Relaxed structures: P4/nmm AgLaOS(001) on P63/mmc WSe2(0001)

3 cells of AgLaOS(001) on 5 of WSe2(0001), with [110] along [1-100]; the film is strained by −0.3% and −4.0% in the plane and +2.7% along its normal. The learned potential PET-MAD placed the film on the substrate, for up to three pairs of terminations. DFT then relaxed up to 6 Å on each side of the interface, with the rest of the substrate held and the rest of the film rigid, and the same atoms of each slab alone.

The interface (12 Ag, 12 La, 12 O, 12 S, 40 Se and 20 W atoms), relaxed in r2SCAN+rVV10:
108
Lattice="0 5.7146 0 -8.2483 -2.8573 0 0 0 57.6" pbc="T T F"
Se -6.592 -1.912 7.133
Se -8.242 0.946 7.133
Se -4.942 0.946 7.133
Se -1.643 0.946 7.133
Se -3.293 3.803 7.133
W -8.245 -0.959 8.797
W -4.945 -0.959 8.797
W -6.595 1.898 8.797
W -3.296 1.898 8.797
W -1.646 4.755 8.797
Se -6.595 -1.912 10.457
Se -8.245 0.945 10.457
Se -4.945 0.945 10.457
Se -1.646 0.945 10.457
Se -3.296 3.802 10.457
Se -4.949 -0.952 13.773
Se -6.599 1.905 13.773
Se -3.299 1.905 13.773
Se 0 1.905 13.773
Se -1.65 4.762 13.773
W -6.599 -1.905 15.439
W -4.949 0.952 15.439
W -1.65 0.952 15.439
W -3.299 3.81 15.439
W 0 3.81 15.439
Se -4.949 -0.952 17.106
Se -6.599 1.905 17.106
Se -3.299 1.905 17.106
Se 0 1.905 17.106
Se -1.65 4.762 17.106
Se -6.599 -1.905 20.315
Se -4.949 0.952 20.315
Se -1.65 0.952 20.315
Se -3.299 3.81 20.315
Se 0 3.81 20.315
W -4.949 -0.952 21.981
W -6.599 1.905 21.981
W -3.299 1.905 21.981
W 0 1.905 21.981
W -1.65 4.762 21.981
Se -6.599 -1.905 23.647
Se -4.949 0.952 23.647
Se -1.65 0.952 23.647
Se -3.299 3.81 23.647
Se 0 3.81 23.647
Se -4.97 -0.986 26.911
Se -6.62 1.87 26.924
Se -3.325 1.867 26.915
Se -0.029 1.874 26.925
Se -1.679 4.723 26.928
W -6.611 -1.932 28.58
W -4.963 0.911 28.587
W -1.687 0.917 28.588
W -3.338 3.765 28.587
W -0.023 3.78 28.591
Se -6.607 1.882 30.248
Se -0.023 1.866 30.235
Se -4.974 -0.989 30.266
Se -3.327 1.866 30.271
Se -1.691 4.72 30.255
Ag -0.005 1.889 32.785
Ag -5.712 2.003 32.752
Ag -2.551 4.643 32.78
S -4.131 3.31 34.035
S -6.897 0.445 34.211
S -1.363 0.482 34.222
La -4.132 0.452 35.762
La -6.883 3.312 35.795
La -1.38 3.305 35.796
O -5.501 1.879 37.037
O -2.763 4.737 37.037
O -5.501 -0.978 37.06
O -2.762 1.879 37.062
O -0.008 1.88 37.066
O -0.007 4.737 37.082
La -6.881 0.451 38.325
La -1.382 0.451 38.325
La -4.132 3.308 38.325
S -4.131 0.447 39.893
S -6.88 3.304 39.893
S -1.381 3.304 39.893
Ag -5.506 -0.976 41.675
Ag -5.505 1.882 41.676
Ag -2.757 1.882 41.675
Ag -0.006 1.883 41.676
Ag -2.756 4.74 41.676
Ag -0.008 4.739 41.675
S -6.881 0.449 43.459
S -1.382 0.449 43.459
S -4.131 3.306 43.459
La -4.133 0.45 45.034
La -6.882 3.307 45.034
La -1.383 3.307 45.034
O -5.508 -0.979 46.322
O -5.506 1.878 46.305
O -2.759 1.878 46.322
O -0.007 1.878 46.305
O -2.757 4.735 46.305
O -0.01 4.736 46.322
La -6.882 0.454 47.563
La -1.383 0.454 47.563
La -4.132 3.311 47.563
S -4.134 0.448 49.216
S -6.884 3.305 49.216
S -1.385 3.305 49.216
Ag -5.494 -0.994 50.506
Ag -8.244 1.863 50.506
Ag -2.745 1.863 50.506

The strained slab of P4/nmm AgLaOS(001) alone (12 Ag, 12 La, 12 O and 12 S atoms), relaxed in r2SCAN+rVV10:
48
Lattice="0 5.7146 0 -8.2483 -2.8573 0 0 0 30.72" pbc="T T F"
Ag -3.154 -0.699 6.518
Ag -5.133 1.582 6.527
Ag -0.007 1.852 6.638
S -1.451 0.4 7.794
S -6.827 0.465 7.792
S -4.136 3.295 7.866
La -4.138 0.433 9.514
La -6.882 3.287 9.461
La -1.394 3.295 9.459
O -0.013 1.862 10.719
O -0.013 4.719 10.741
O -5.517 -1 10.767
O -5.518 1.866 10.75
O -2.758 1.868 10.766
O -2.757 4.716 10.75
La -6.887 0.434 12.018
La -1.388 0.434 12.018
La -4.138 3.292 12.018
S -4.136 0.43 13.586
S -6.886 3.287 13.586
S -1.387 3.287 13.586
Ag -5.512 -0.992 15.368
Ag -5.511 1.866 15.369
Ag -2.763 1.865 15.368
Ag -0.012 1.866 15.369
Ag -2.762 4.723 15.369
Ag -0.014 4.722 15.368
S -6.887 0.432 17.152
S -1.388 0.432 17.152
S -4.137 3.289 17.152
La -4.139 0.433 18.727
La -6.888 3.29 18.727
La -1.389 3.29 18.727
O -5.514 -0.996 20.016
O -5.512 1.861 19.999
O -2.765 1.862 20.016
O -0.013 1.861 19.999
O -2.763 4.718 19.999
O -0.015 4.719 20.016
La -6.888 0.437 21.257
La -1.389 0.437 21.257
La -4.138 3.294 21.257
S -4.14 0.431 22.91
S -6.89 3.289 22.91
S -1.391 3.289 22.91
Ag -5.5 -1.011 24.2
Ag -2.751 1.846 24.2
Ag -0.001 4.704 24.2
